Relaxed point defects in MgTiO3 (R3c)

Each is one defect in a periodic cell, named by the atoms that it adds and removes. Nearby atoms may have rearranged, and its site needn't be the most stable one. Unless it was free, the lattice is the bulk crystal's, which may come from another functional.

One O vacancy (Mg38O113Ti38, charge +2), loosely relaxed in r2SCAN:
189
Lattice="7.6035 10.2431 4.5795 12.6725 -1.4633 -4.5795 -5.069 11.7064 -4.5795" pbc="T T T"
O 8.371 8.772 -7.731
O 6.101 10.37 -7.628
O 8.436 11.498 -7.64
Mg 7.653 13.259 -7.022
Mg 10.256 8.716 -6.856
Mg 5.05 8.779 -6.851
Ti 7.747 9.937 -6.483
Ti 10.139 5.826 -6.215
Ti 2.515 10.236 -6.217
Ti 10.122 14.622 -6.218
O 12.007 2.982 -5.381
O 9.155 4.496 -5.38
O 6.733 5.655 -5.382
O 11.794 5.663 -5.382
O 4.419 7.388 -5.385
O 9.477 7.366 -5.404
O 1.548 8.894 -5.381
O 6.645 8.912 -5.417
O 11.691 8.899 -5.379
O -0.887 10.048 -5.384
O 9.248 10.047 -5.422
O 4.192 10.063 -5.398
O 1.861 11.761 -5.375
O 11.996 11.765 -5.377
O 9.048 13.228 -5.425
O 4.066 13.268 -5.379
O 6.738 14.311 -5.396
O 11.76 14.427 -5.379
O 9.455 16.13 -5.379
O 11.676 17.669 -5.381
Mg 10.143 2.913 -4.563
Mg 2.546 7.309 -4.559
Mg 7.613 7.299 -4.552
Mg 12.679 7.32 -4.561
Mg -0.015 11.693 -4.562
Mg 10.115 11.691 -4.583
Mg 7.585 16.111 -4.584
Mg 12.635 16.072 -4.562
Mg 4.864 11.691 -4.453
Ti 15.171 17.424 -4.013
Ti 10.125 -0.014 -3.931
Ti 7.605 4.374 -3.915
Ti 12.666 4.421 -3.945
Ti 0.017 8.769 -3.926
Ti 5.067 8.764 -3.931
Ti 10.14 8.764 -3.92
Ti -2.537 13.148 -3.926
Ti 12.664 13.149 -3.911
Ti 2.473 13.187 -3.914
Ti 7.669 13.292 -3.876
Ti 10.13 17.559 -3.915
O 5.739 10.335 -3.153
O 8.542 11.814 -3.175
O 5.957 12.957 -3.188
O 8.486 -0.192 -3.093
O 5.724 1.515 -3.088
O 10.824 1.489 -3.077
O 3.52 3.043 -3.086
O 8.607 3.027 -3.083
O 13.694 3.094 -3.123
O 5.955 4.191 -3.086
O 11.036 4.174 -3.08
O 3.208 5.911 -3.091
O 8.273 5.898 -3.091
O 13.339 5.922 -3.095
O 1.002 7.437 -3.094
O 6.061 7.437 -3.104
O 11.123 7.43 -3.095
O -1.638 8.549 -3.104
O 3.426 8.598 -3.095
O 8.484 8.582 -3.104
O 13.553 8.59 -3.087
O 0.655 10.304 -3.089
O 10.791 10.304 -3.107
O 15.876 10.296 -3.087
O -1.557 11.82 -3.092
O 3.462 11.847 -3.054
O 13.657 11.823 -3.086
O 0.842 12.99 -3.085
O 10.995 12.979 -3.105
O 16.092 12.966 -3.094
O -1.901 14.674 -3.083
O 3.193 14.693 -3.092
O 8.328 14.741 -3.069
O 13.33 14.689 -3.093
O 0.984 16.208 -3.092
O 6.072 16.198 -3.112
O 11.132 16.225 -3.085
O 16.188 16.18 -3.112
O 3.414 17.359 -3.1
O 8.477 17.372 -3.092
O 13.566 17.375 -3.1
O 10.799 19.082 -3.092
Mg 7.586 1.451 -2.271
Mg 5.073 5.847 -2.269
Mg 10.141 5.834 -2.272
Mg 15.203 5.841 -2.27
Mg 0.006 5.85 -2.281
Mg 2.521 10.233 -2.256
Mg 7.596 10.238 -2.296
Mg 12.665 10.236 -2.272
Mg -0.025 14.637 -2.263
Mg 5.077 14.617 -2.291
Mg 15.202 14.601 -2.264
Mg 7.599 19.023 -2.277
Mg 10.182 14.64 -2.236
Ti 2.54 16.058 -1.652
Ti -0.003 2.93 -1.65
Ti 5.057 2.918 -1.631
Ti 10.116 2.895 -1.637
Ti 2.54 7.309 -1.628
Ti 7.605 7.31 -1.631
Ti 12.672 7.316 -1.631
Ti 17.733 7.297 -1.638
Ti 0.01 11.711 -1.618
Ti 5.07 11.692 -1.619
Ti 10.144 11.699 -1.641
Ti 15.208 11.69 -1.625
Ti 7.608 16.115 -1.613
Ti 12.684 16.088 -1.627
Ti 5.069 20.469 -1.64
O 1.863 0.052 -0.803
O 4.064 1.583 -0.79
O 1.635 2.726 -0.788
O 6.718 2.731 -0.798
O 4.401 4.442 -0.8
O 9.486 4.418 -0.799
O 1.546 5.975 -0.813
O 6.613 5.972 -0.804
O 11.678 5.968 -0.813
O 4.189 7.118 -0.797
O 9.256 7.113 -0.802
O 14.323 7.115 -0.8
O 1.875 8.839 -0.801
O 6.933 8.84 -0.819
O 12.002 8.837 -0.804
O 17.09 8.825 -0.783
O 4.092 10.358 -0.804
O 9.143 10.365 -0.827
O 14.215 10.358 -0.8
O 19.276 10.371 -0.813
O 1.653 11.518 -0.792
O 6.727 11.523 -0.821
O 11.783 11.517 -0.806
O 16.865 11.501 -0.788
O 4.411 13.229 -0.82
O 9.472 13.228 -0.817
O 14.545 13.218 -0.795
O 1.538 14.75 -0.803
O 6.624 14.747 -0.826
O 11.698 14.755 -0.794
O 4.185 15.898 -0.815
O 9.264 15.911 -0.792
O 1.846 17.608 -0.812
O 6.937 17.625 -0.805
O 4.075 19.116 -0.828
O 1.655 20.283 -0.81
Mg 2.534 4.387 0.007
Mg 7.601 4.39 0.01
Mg 5.072 8.767 0.02
Mg 10.132 8.776 0.008
Mg 15.202 8.768 0.014
Mg 2.539 13.163 0.024
Mg 7.609 13.165 0.016
Mg 12.674 13.159 0.025
Mg 5.08 17.543 0.01
Ti 7.601 10.237 0.645
Ti 5.065 5.841 0.661
Ti 10.14 5.847 0.659
Ti 2.533 10.234 0.668
Ti 12.664 10.233 0.659
Ti 5.07 14.621 0.653
Ti 10.141 14.631 0.667
O 3.416 5.643 1.509
O 5.732 7.368 1.487
O 10.803 7.369 1.483
O 3.524 8.895 1.493
O 8.592 8.9 1.475
O 13.662 8.899 1.49
O 5.953 10.047 1.486
O 11.012 10.046 1.487
O 8.267 11.76 1.48
O 6.057 13.283 1.476
O 8.485 14.441 1.487
O 5.74 16.143 1.481
Mg 7.606 7.311 2.269
Mg 5.071 11.695 2.303
Mg 10.13 11.697 2.305
Mg 7.586 10.249 4.474
